Relaxed structures: amorphous Ge19Se72S9

A learned potential made each cell by melting and quenching, and DFT then relaxed it at 0 K.

A cell of the glass, with its volume free (19 Ge, 9 S and 72 Se atoms), relaxed in r2SCAN+rVV10:
100
Lattice="14.4979 0 0 0 14.4979 0 0 0 14.4979" pbc="T T T"
Ge 6.875 3.507 0.07
Se 9.207 3.442 0.595
Se 2.167 4.305 0.601
Ge 0.73 6.207 0.827
Se 11.112 10.736 0.834
Se 8.775 13.944 0.961
Se 5.247 12.81 1.104
Ge 9.211 9.323 1.192
Se 13.311 2.015 1.329
Se 12.938 5.743 1.33
Se 5.361 2.4 1.523
Se 9.527 7.035 1.64
Se 13.971 12.163 2.038
Ge 9.807 12.218 2.224
Se 1.835 7.784 2.267
Se 5.495 8.419 2.363
Se 1.297 13.517 2.571
Se 12.977 3.929 2.75
Ge 0.196 1.057 2.989
Se 8.389 10.503 3.07
S 7.243 5.126 3.237
Ge 5.562 3.682 3.5
Se 2.153 2.264 3.612
Se 5.282 10.388 3.569
S 9.226 2.004 3.845
S 3.067 10.88 3.776
Se 11.171 13.338 3.809
Se 3.876 5.259 4.02
Ge 5.78 6.695 4.028
Se 0.451 7.827 4.143
Se 9.938 5.476 4.695
Ge 9.423 0.059 4.913
Se 7.399 13.305 4.887
Se 13.377 1.155 4.977
Se 5.897 2.08 5.252
Se 0.835 5.886 5.394
Ge 2.337 0.981 5.614
Ge 9.195 3.425 5.598
Se 12.118 5.495 5.602
Se 4.114 13.881 5.575
Se 3.082 11.769 5.772
Se 6.913 7.513 5.956
Se 7.996 11.5 6.345
Se 0.341 14.362 6.274
Se 7.051 3.494 6.705
Se 3.28 8.676 6.718
Se 12.249 10.381 6.941
S 9.705 0.59 7.11
Se 10.796 2.516 7.118
S 2.907 2.59 7.112
Se 0.059 10.014 7.149
Ge 2.224 6.62 7.242
Se 11.837 12.676 7.153
Se 11.908 6.981 7.392
Se 0.96 3.459 7.542
Ge 5.16 7.444 7.548
S 4.094 5.489 7.791
Se 6.544 11.444 8.122
Se 8.942 5.478 8.796
Se 8.459 7.827 8.971
Se 4.839 0.893 9.224
Se 11.23 5.657 9.198
Se 0.846 6.593 9.178
Se 14.32 2.353 9.34
Ge 0.288 8.893 9.265
Ge 11.612 12.824 9.534
Se 2.737 14.435 9.512
Se 6.222 7.931 9.662
Se 7.675 12.889 9.671
S 10.339 11.022 9.966
Se 2.075 10.137 10.218
Se 10.429 0.31 10.258
S 12.925 8.694 10.483
Se 13.734 12.476 10.573
Ge 1.694 1.749 10.679
Se 6.03 14.068 10.793
Se 3.362 8.258 10.875
Se 8.007 3.215 11.34
Se 3.102 3.559 11.274
Ge 12.93 10.547 11.737
Se 4.851 11.305 12.06
Se 10.625 10.992 12.183
Se 14.102 5.14 12.288
S 11.759 2.793 12.443
Se 11.053 0.703 12.495
Se 10.055 6.193 12.462
Se 0.671 1.388 12.816
Se 6.709 1.926 12.815
Ge 9.783 3.853 12.823
Se 4.296 9.157 12.847
Se 2.946 12.453 12.91
Ge 1.38 3.665 12.952
Se 0.617 7.09 13.115
Se 14.361 10.267 13.581
Se 7.825 9.127 13.759
Se 6.276 5.751 14.018
Ge 8.393 6.835 14.046
Se 13.958 12.521 14.214
Se 3.975 14.154 14.171
Se 7.217 12.608 14.321

A cell of the glass, with its volume free (19 Ge, 9 S and 72 Se atoms), relaxed in r2SCAN+rVV10:
100
Lattice="14.4185 0 0 0 14.4185 0 0 0 14.4185" pbc="T T T"
Se 3.842 2.187 0.298
Se 6.841 6.148 0.454
S 5.437 8.022 0.623
Se 8.813 9.487 0.617
Se 1.012 8.833 0.825
Ge 13.844 12.879 0.757
Se 5.79 11.405 0.853
Se 7.06 0.562 1.009
Se 2.049 6.802 1.055
Se 8.859 13.574 1.572
Se 10.667 0.607 1.849
Se 5.89 4.685 1.895
Se 12.36 11.401 1.899
Se 12.01 4.348 2.211
Se 4.025 7.603 2.172
Se 4.566 12.886 2.219
Se 14.324 14.336 2.593
Se 1.038 3.61 2.82
Se 9.262 9.887 2.916
Se 0.061 9.205 3.024
S 2.913 11.609 2.963
Se 10.021 4.524 3.423
Se 13.861 5.274 3.412
Se 9.701 7.769 3.759
Ge 13.038 12.72 3.802
Se 6.929 5.258 4.016
Se 5.197 1.917 4.212
Se 5.954 9.336 4.185
Se 1.457 7.84 4.343
Se 9.962 2.472 4.589
Se 11.97 7.713 4.63
Ge 3.912 10.479 4.615
Ge 1.907 3.215 5.007
Se 11.49 13.973 5.105
Se 3.173 1.182 5.163
Se 14.255 11.32 5.348
Ge 5.451 3.988 5.358
Se 7.933 13.459 5.409
Se 3.343 5.049 5.53
S 2.387 9.262 5.746
Se 9.972 12.326 5.872
Se 5.756 8.257 6.3
S 4.449 11.891 6.273
Se 0.08 3.271 6.516
Se 11.706 6.323 6.49
Se 9.96 2.992 6.882
Se 12.852 11.385 7.216
Ge 5.523 10.335 7.5
Se 1.325 14.12 7.494
Se 7.865 2.277 7.597
Se 6.348 4.055 7.554
Ge 7.405 13.148 7.714
S 7.595 10.939 8.021
Se 8.8 7.755 8.093
Ge 0.897 1.913 8.293
Se 11.165 7.707 8.297
Ge 13.839 13.155 8.525
Se 5.409 14.103 8.633
Se 12.197 0.387 8.821
Se 2.112 5.989 8.777
Se 0.157 8.86 8.925
Se 5.408 6.742 9.055
S 2.904 2.372 9.206
Se 4.077 10.36 9.367
Se 8.936 13.922 9.37
Se 13.601 1.954 9.96
Ge 7.619 6.945 10.002
Se 11.179 10.657 10.193
Ge 2.578 4.275 10.33
Ge 13.546 10.353 10.438
S 0.216 12.29 10.443
Ge 1.277 7.418 10.458
Ge 6.843 14.114 10.539
Ge 4.832 8.5 10.585
Se 10.224 4.17 10.658
Se 7.947 4.684 10.722
Se 6.382 1.694 11.704
Se 0.665 3.995 11.696
Se 4.525 4.647 11.701
Se 6.934 8.484 11.738
Se 7.053 12.119 11.832
Se 14.28 6.239 11.997
Se 2.948 8.169 12.009
Se 10.183 7.45 12.087
Ge 11.235 9.55 12.303
S 9.687 0.221 12.577
Se 13.604 9.413 12.627
Se 1.885 13.935 12.829
Ge 10.62 4.141 13.013
Se 5.108 11.518 13.002
S 12.84 13.62 13.319
Ge 8.014 1.431 13.402
Se 12.482 2.737 13.453
Se 3.618 4.344 13.846
Se 10.047 11.001 13.75
Ge 11.349 0.713 13.987
Se 11.008 6.299 14.017
Se 1.685 1.352 14.215
Se 8.736 3.507 14.281
Se 1.529 12.099 14.271

A cell of the glass, with its volume free (19 Ge, 9 S and 72 Se atoms), relaxed in r2SCAN+rVV10:
100
Lattice="14.5035 0 0 0 14.5035 0 0 0 14.5035" pbc="T T T"
Ge 1.514 8.858 0.448
Se 12.593 13.383 0.428
S 5.002 6.628 0.543
Se 13.761 9.591 0.619
Se 9.022 12.202 0.821
Se 2.885 3.503 0.968
Se 9.712 10.225 1.84
Se 9.253 3 1.958
Ge 3.838 10.094 1.972
Se 6.195 9.823 2.12
Se 8.651 6.954 2.218
Ge 6.304 7.448 2.168
Se 6.441 0.704 2.387
S 2.434 8.374 2.434
Se 1.334 2.547 2.489
Se 11.369 2.108 2.672
Se 12.991 7.461 2.933
Se 12.714 3.937 2.985
Se 3.276 12.161 3.031
Se 7.481 2.547 3.417
Se 2.601 0.869 3.509
Se 6.812 13.288 3.73
Se 10.819 10.98 3.813
Se 5.091 6.491 3.949
Se 8.715 5.647 4.17
Ge 12.587 9.415 4.236
Se 0.215 10.443 4.43
Se 4.737 12.815 4.732
Se 12.744 13.79 4.907
Se 4.593 3.452 4.97
Ge 13.359 6.64 5.168
Se 12.632 4.411 5.371
Se 7.675 10.622 5.383
Se 13.903 1.208 5.532
Se 3.195 1.639 5.641
Se 10.066 2.303 5.906
Se 8.451 7.173 5.909
Ge 6.071 7.476 5.855
Se 1.086 6.895 6.037
Se 5.582 9.818 6.011
Ge 14.018 12.063 6.017
Se 12.021 8.294 6.265
S 1.399 12.972 6.773
Ge 3.758 4.596 6.875
Se 1.366 4.706 6.918
Se 9.979 12.983 6.904
Se 6.625 0.567 7.324
Ge 9.001 0.625 7.285
Se 8.315 11.502 7.549
Se 4.656 6.674 7.592
Se 13.071 1.631 7.684
S 7.44 4.289 7.705
Ge 9.535 3.471 7.904
Se 13.035 10.917 7.879
Se 12.783 5.39 8.521
Se 10.466 5.573 8.495
Ge 6.338 2.573 8.613
Se 4.012 3.053 8.696
Ge 0.765 13.604 8.828
Se 3.829 11.702 8.855
Se 0.52 1.46 8.996
S 9.702 1.635 9.204
Se 13.105 12.762 9.341
Se 3.355 9.51 9.437
Se 7.704 7.516 9.573
S 6.821 9.473 9.866
Se 1.394 6.656 10.049
Se 2.614 13.111 10.278
Se 7.089 2.283 10.833
Se 6.513 13.183 10.811
Ge 13.082 5.076 10.887
Se 8.776 12.666 10.862
Se 0.908 4.555 11.028
Se 5.005 9.169 11.106
Se 11.59 3.346 11.472
Se 9.162 7.464 11.488
S 0.509 9.942 11.537
Se 4.983 5.578 11.631
S 3.434 2.148 11.801
Ge 0.439 7.738 11.939
Ge 5.346 3.263 12.073
Se 12.675 7.038 12.158
Se 9.916 14.256 12.211
Se 11.29 10.609 12.501
Se 5.506 12.184 12.673
Se 7.68 8.276 13.1
Ge 13.603 10.745 13.071
Se 0.155 1.792 13.228
Se 14.184 13.04 13.243
Ge 6.429 6.267 13.383
S 1.626 7.024 13.703
Ge 10.73 12.589 13.7
Ge 2.472 1.868 13.793
Se 7.984 4.518 13.778
Se 11.647 3.441 13.852
Se 6.257 2.992 14.253
Se 13.88 3.78 14.304
Se 3.028 10.541 14.266
Se 5.181 13.914 14.28
Se 2.844 14.122 14.473

A cell of the glass, with its volume free (19 Ge, 9 S and 72 Se atoms), relaxed in r2SCAN+rVV10:
100
Lattice="14.5843 0 0 0 14.5843 0 0 0 14.5843" pbc="T T T"
Se 3.677 14.304 0.131
Ge 7.814 1.204 0.223
Ge 11.104 7.081 0.175
Se 14.384 5.73 0.389
S 11.811 1.766 0.673
Se 9.961 9.069 0.768
Se 9.015 13.821 0.753
Se 11.093 5.219 1.627
S 3.685 10.071 1.676
Se 6.283 1.986 1.905
Se 13.212 12.03 2.13
Se 4.132 13.639 2.352
Se 1.818 2.159 2.508
Se 2.259 6.665 2.504
Se 2.665 11.81 2.547
Se 14.227 10.035 2.566
Se 10.859 11.74 2.78
Se 7.629 5.854 2.91
Se 4.591 6.726 2.931
Se 10.022 13.85 2.964
Se 7.048 9.676 3.083
Ge 4.753 9.063 3.377
Se 0.999 0.314 3.714
Se 7.802 1.901 3.689
Se 14.238 4.378 3.841
Ge 11.275 6.125 3.784
Se 3.262 3.174 4.082
Se 13.332 0.765 4.191
Ge 8.008 7.832 4.223
Ge 1.901 5.118 4.265
Ge 8.341 4.145 4.407
Se 10.352 8.22 4.382
Se 13.491 6.565 4.484
Se 0.205 9.833 4.925
Se 10.653 4.19 4.999
S 3.933 9.281 5.455
Se 5.069 12.935 5.487
Se 0.996 11.837 5.756
Se 12.136 11.981 6.021
Ge 3.368 11.365 6.057
Se 2.27 6.063 6.445
Se 7.042 7.859 6.388
Ge 13.183 1.508 6.465
Se 7.253 4.215 6.516
Se 4.034 0.091 6.719
Se 10.851 0.97 6.742
Se 13.723 3.759 6.964
Se 8.405 6.151 7.196
Se 3.75 4.465 7.255
Se 11.619 10.104 7.28
Se 12.156 6.748 7.698
Ge 11.924 13.65 7.71
Se 14.254 7.784 7.93
Se 14.107 0.001 8.049
Se 8.9 12.447 8.054
Se 2.376 2.736 8.176
Se 3.545 11.232 8.464
Se 7.555 14.306 8.457
Se 13.388 9.822 8.794
Ge 4.118 13.497 8.803
Se 9.861 3.408 9.105
Se 5.808 2.44 9.212
Se 13.764 3.534 9.333
Se 10.724 12.75 9.544
S 3.772 7.612 9.689
Se 11.368 6.753 9.917
S 6.062 13.656 9.95
Ge 3.642 2.165 10.103
Ge 11.726 4.402 10.181
Se 8.232 4.712 10.25
Se 5.899 7.614 10.309
Se 2.711 14.554 10.41
S 0.392 6.29 11.119
Se 7.498 11.136 11.123
Se 7.03 2.993 11.207
Se 13.89 13.321 11.208
Se 9.083 9.392 11.255
Se 0.562 8.499 11.391
Ge 2.897 8.275 11.635
Se 10.544 0.782 11.742
Ge 5.876 9.536 11.78
S 3.793 10.293 12.035
Se 3.801 3.359 12.144
Se 12.394 10.394 12.375
Se 12.181 4.194 12.538
Se 14.455 11.474 12.587
Ge 12.156 13.946 12.733
Se 1.579 3.248 12.931
S 6.707 0.443 12.985
Se 9.701 6.384 12.964
Ge 1.246 5.606 13.079
Ge 10.8 2.459 13.379
Ge 8.693 8.484 13.426
Se 3.264 6.827 13.48
Se 11.064 11.972 13.545
Se 5.509 13.306 13.648
Se 6.44 8.796 13.977
S 8.795 3.133 14.15
Se 13.434 0.599 14.341
Se 13.334 7.744 14.311

A cell of the glass, with its volume free (19 Ge, 9 S and 72 Se atoms), relaxed in r2SCAN+rVV10:
100
Lattice="14.5727 0 0 0 14.5727 0 0 0 14.5727" pbc="T T T"
Se 11.305 14.272 0.009
S 9.526 6.403 0.391
Se 5.765 10.914 0.366
Se 9.768 2.881 0.741
Ge 11.645 6.409 1.14
Se 6.304 7.24 1.285
S 8.659 10.172 1.356
Se 5.951 0.552 1.515
Ge 8.54 7.926 1.641
Se 12.343 8.56 1.733
Se 2.065 1.798 1.935
Ge 2.807 6.747 1.898
S 0.712 6.026 2.024
Ge 5.308 9.284 2.052
Se 2.959 9.1 2.267
Se 0.104 13.077 2.261
Se 10.888 13.879 2.27
Se 4.9 4.167 2.746
Ge 10.388 3.674 2.91
S 11.955 5.273 3.003
Se 3.894 12.974 3.14
Ge 1.931 14.32 3.106
Se 7.458 0.823 3.357
Se 8.201 4.458 3.44
Ge 12.971 14.274 3.379
Se 13.363 2.053 3.47
Se 3.668 2.44 3.639
Ge 8.432 10.02 3.616
S 3.938 5.941 3.65
S 9.158 7.895 3.775
Se 6.119 10.112 4.142
Se 11.282 2.297 4.632
Se 9.837 11.584 4.698
Se 2.911 11.575 4.762
Se 7.016 13.973 5.118
Se 1.577 0.529 5.327
Se 8.104 3.537 5.621
Se 12.469 13.57 5.651
Se 13.888 11.723 5.919
Se 5.498 0.795 6.397
Ge 2.493 13.23 6.422
Se 12.852 5.403 6.522
Se 2.704 8.819 6.613
S 8.665 8.826 6.803
Ge 9.233 11.001 6.95
Se 7.964 5.358 7.058
Se 5.595 5.049 7.468
Se 4.763 9.56 7.525
Se 11.679 7.111 7.639
Se 0.726 12.259 7.708
Se 14.064 2.046 7.762
Se 4.326 13.93 7.815
Se 7.379 12.118 7.928
S 10.532 2.599 7.953
Se 2.363 7.02 8.015
Ge 12.461 3.767 8.195
Se 1.448 3.195 8.384
Se 11.123 11.295 8.353
Se 7.551 8.569 8.678
Se 8.432 14.034 8.817
Se 13.263 8.16 8.94
Se 5.165 5.822 9.61
Se 6.27 2.052 9.713
Ge 3.948 9.741 9.773
Ge 10.283 12.956 9.848
Se 10.389 1.895 10.046
Se 2.187 8.138 10.097
Se 11.907 0.089 10.186
Se 9.407 8.293 10.182
Se 2.152 2.072 10.307
Se 14.021 6.268 10.287
Se 2.951 11.848 10.27
Se 12.226 4.822 10.351
Se 13.514 12.024 10.592
Ge 6.37 4.149 10.815
Se 8.698 4.656 11.005
Se 5.683 9.408 11.392
Se 6.477 11.619 11.486
Se 0.213 2.508 11.632
Se 8.566 6.873 11.779
Se 0.581 13.244 11.85
Ge 5.941 1.395 11.99
Se 9.849 11.972 11.988
Ge 4.339 12.403 12.163
Ge 12.026 11.107 12.269
S 11.88 8.869 12.414
Se 3.993 0.16 12.556
Se 7.978 0.528 12.858
Se 5.446 3.525 12.941
Se 0.038 0.599 13.019
Se 2.008 4.798 13.412
Se 0.818 8.446 13.739
Se 12.742 5.49 13.82
Se 3.538 11.264 14.091
Se 3.638 6.318 14.249
Ge 13.199 9.181 14.198
Se 13.086 11.535 14.339
Se 11.715 2.012 14.365
Ge 0.36 6.196 14.374
Se 7.072 13.737 14.56

A cell of the glass, with its volume free (19 Ge, 9 S and 72 Se atoms), relaxed in r2SCAN+rVV10:
100
Lattice="14.4658 0 0 0 14.4658 0 0 0 14.4658" pbc="T T T"
Se 14.091 14.307 0.155
Se 1.433 10.932 0.289
Se 7.228 5.692 0.411
Se 10.601 10.064 0.468
Se 0.829 7.334 0.593
Se 3.214 1.142 0.826
Se 10.358 7.755 0.869
Se 9.532 0.639 1.108
Se 9.398 2.953 1.099
Se 5.943 13.548 1.094
Se 12.748 4.435 1.203
S 7.83 12.364 1.236
Se 7.062 3.579 1.381
Ge 6.813 10.348 1.375
S 12.841 12.968 1.383
Se 3.315 5.021 1.758
Ge 1.204 0.365 1.851
Se 4.603 10.867 2.029
Ge 0.036 11.609 2.059
Ge 2.887 2.817 2.484
Se 4.117 8.6 2.599
Ge 0.408 6.825 2.858
S 7.813 9.236 3.038
Se 0.665 2.32 3.097
Se 12.699 5.859 3.091
Se 13.258 10.002 3.307
Se 1.588 12.972 3.279
Ge 9.691 0.379 3.53
Se 2.338 5.705 3.786
Se 11.771 1.533 3.888
Ge 6.038 8.198 3.917
Se 6.296 5.844 4.079
Se 0.579 8.778 4.188
Se 4.337 2.676 4.344
Se 9.624 12.588 4.338
Se 7.77 1.521 4.417
Se 6.287 14.133 4.476
Se 9.559 4.337 4.689
Se 13.298 12.893 5.512
Ge 8.044 5.898 5.706
Se 2.801 1.572 5.773
S 14.064 3.703 5.842
Se 11.436 7.476 5.792
Se 9.105 8.02 5.924
Ge 12.411 0.568 5.95
Se 5.993 8.418 6.282
Se 10.516 3.707 6.719
Ge 9.597 12.997 6.672
Ge 5.976 14.333 6.816
Se 6.713 10.592 6.876
Se 1.508 11.151 6.865
Se 14.029 1.875 7.137
S 13.927 5.274 7.101
S 3.621 4.91 7.237
Ge 11.676 5.683 7.305
S 10.677 0.357 7.356
Se 6.149 2.171 7.473
Se 3.944 13.305 7.527
Ge 3.827 2.689 7.581
Se 14.057 9.953 7.605
Se 10.518 11.008 7.6
Ge 12.747 11.9 7.595
Se 7.476 5.201 7.99
Se 3.026 9.67 7.996
Se 7.692 13.281 8.11
Ge 4.832 11.19 8.249
Se 8.729 6.705 9.232
Ge 3.318 5.622 9.332
Se 13.311 13.519 9.301
Se 1.111 6.483 9.466
Se 2.732 2.155 9.606
Se 10.947 5.898 9.574
Se 4.864 7.429 9.651
Se 5.803 10.97 10.456
Se 9.823 12.049 10.542
Se 0.262 12.261 10.615
Se 10.452 0.903 10.741
Se 6.792 1.471 10.751
Se 3.848 3.83 10.817
Se 8.819 2.598 10.911
Se 9.799 9.686 11.062
S 14.057 3.555 11.263
Se 1.271 8.017 11.276
Ge 3.656 8.205 11.529
S 13.763 1.578 11.593
Se 3.941 10.579 11.801
Se 13.107 11.664 12.3
Se 12.601 6.984 12.434
Se 11.845 1.115 12.634
Se 6.212 5.655 12.738
Se 5.585 1.365 12.757
Se 9.034 12.672 12.758
Se 0.908 4.305 12.878
Se 4.06 6.543 13.229
Ge 9.01 10.362 13.189
Se 10.415 6.717 13.252
Se 5.327 13.558 13.296
Se 14.189 9.965 13.415
Se 6.983 9.25 13.732
Ge 13.869 5.739 14.037
